Relaxed surfaces of MnFeGe2Co4 (P4/mmm)

Miller indices refer to the conventional cell with roughly a = 4.0 Å, c = 5.7 Å. A slab's termination, or an adsorbate's site, needn't be the most stable one. Unless it was free, the lattice is the bulk crystal's, which may come from another functional.

A (100) slab with O added as an adsorbate (Co16Fe4Ge8Mn4O, net moment 42.4 μB), relaxed in RPBE with the first 16 atoms held:
33
Lattice="4.089 5.8056 0 -4.089 5.8056 0 0 0 20.4135" pbc="T T F"
Ge -2.045 5.806 5.826
Ge 2.045 5.806 5.826
Fe -2.045 2.903 5.911
Fe 2.045 2.903 5.911
Co 0 1.442 5.967
Co 0 4.363 5.967
Co 0 7.248 5.967
Co 0 10.169 5.967
Mn 0 0 7.935
Ge 0 2.903 7.935
Co -2.045 4.325 7.935
Co 2.045 4.325 7.935
Mn 0 5.806 7.935
Co -2.045 7.286 7.935
Co 2.045 7.286 7.935
Ge 0 8.708 7.935
Ge 2.045 5.806 9.922
Co -0.026 1.466 9.994
Fe -2.045 2.933 9.965
Co 0.026 4.339 9.994
Ge -2.045 5.806 9.983
Co 0.026 7.272 9.994
Fe -2.045 8.678 9.965
Co -0.026 10.145 9.994
Co -2.045 4.342 11.901
Co -2.045 7.269 11.901
Co 2.045 4.169 11.956
Co 2.045 7.442 11.956
Ge 0 2.903 12.092
Ge 0 8.708 12.092
Mn 0.072 5.806 12.2
Mn 4.017 5.806 12.2
O 2.045 5.806 12.956

A (100) slab with O added as an adsorbate (Co16Fe4Ge8Mn4O, net moment 42 μB), relaxed in RPBE with the first 16 atoms held:
33
Lattice="4.089 5.8056 0 -4.089 5.8056 0 0 0 20.4135" pbc="T T F"
Ge -2.045 5.806 5.826
Ge 2.045 5.806 5.826
Fe -2.045 2.903 5.911
Fe 2.045 2.903 5.911
Co 0 1.442 5.967
Co 0 4.363 5.967
Co 0 7.248 5.967
Co 0 10.169 5.967
Mn 0 0 7.935
Ge 0 2.903 7.935
Co -2.045 4.325 7.935
Co 2.045 4.325 7.935
Mn 0 5.806 7.935
Co -2.045 7.286 7.935
Co 2.045 7.286 7.935
Ge 0 8.708 7.935
Ge 2.05 5.806 9.911
Co -0.004 1.472 9.987
Fe 2.047 2.909 9.957
Co 0.004 4.329 10
Ge -2.035 5.806 10.009
Co 0.004 7.282 10
Fe 2.047 8.702 9.957
Co -0.004 10.139 9.987
Co -2.045 4.234 11.906
Co 2.019 4.363 11.933
Co 2.019 7.248 11.933
Co -2.045 7.378 11.906
Ge -0.025 2.86 12.108
Mn -4.03 5.806 12.128
Mn -0.057 5.806 12.13
Ge -0.025 8.752 12.108
O 1.538 5.806 13.11

A (100) slab with O added as an adsorbate (Co16Fe4Ge8Mn4O, net moment 43 μB), relaxed in RPBE with the first 16 atoms held:
33
Lattice="4.089 5.8056 0 -4.089 5.8056 0 0 0 20.4135" pbc="T T F"
Mn 0 0 5.834
Ge 0 2.903 5.787
Mn 0 5.806 5.834
Ge 0 8.708 5.787
Co -2.045 4.279 6.009
Co 2.045 4.279 6.009
Co -2.045 7.332 6.009
Co 2.045 7.332 6.009
Co 0 1.48 7.935
Fe -2.045 2.903 7.935
Fe 2.045 2.903 7.935
Co 0 4.325 7.935
Ge -2.045 5.806 7.935
Ge 2.045 5.806 7.935
Co 0 7.286 7.935
Co 0 10.131 7.935
Ge -0.005 2.903 9.929
Mn 0.001 0.012 9.954
Co -2.046 4.33 10.003
Co 2.044 4.322 9.991
Mn 0.001 5.793 9.954
Co -2.045 7.289 9.991
Co 2.043 7.281 10.003
Ge 0.019 8.708 9.982
Co -0.008 7.218 11.935
Co -0.008 10.199 11.935
Co -0.006 1.492 11.972
Co -0.006 4.313 11.972
Fe -1.972 8.708 12.037
Ge -2.068 5.848 12.056
Ge 2.021 5.763 12.056
Fe 1.971 8.708 12.111
O -0.525 2.903 13.158
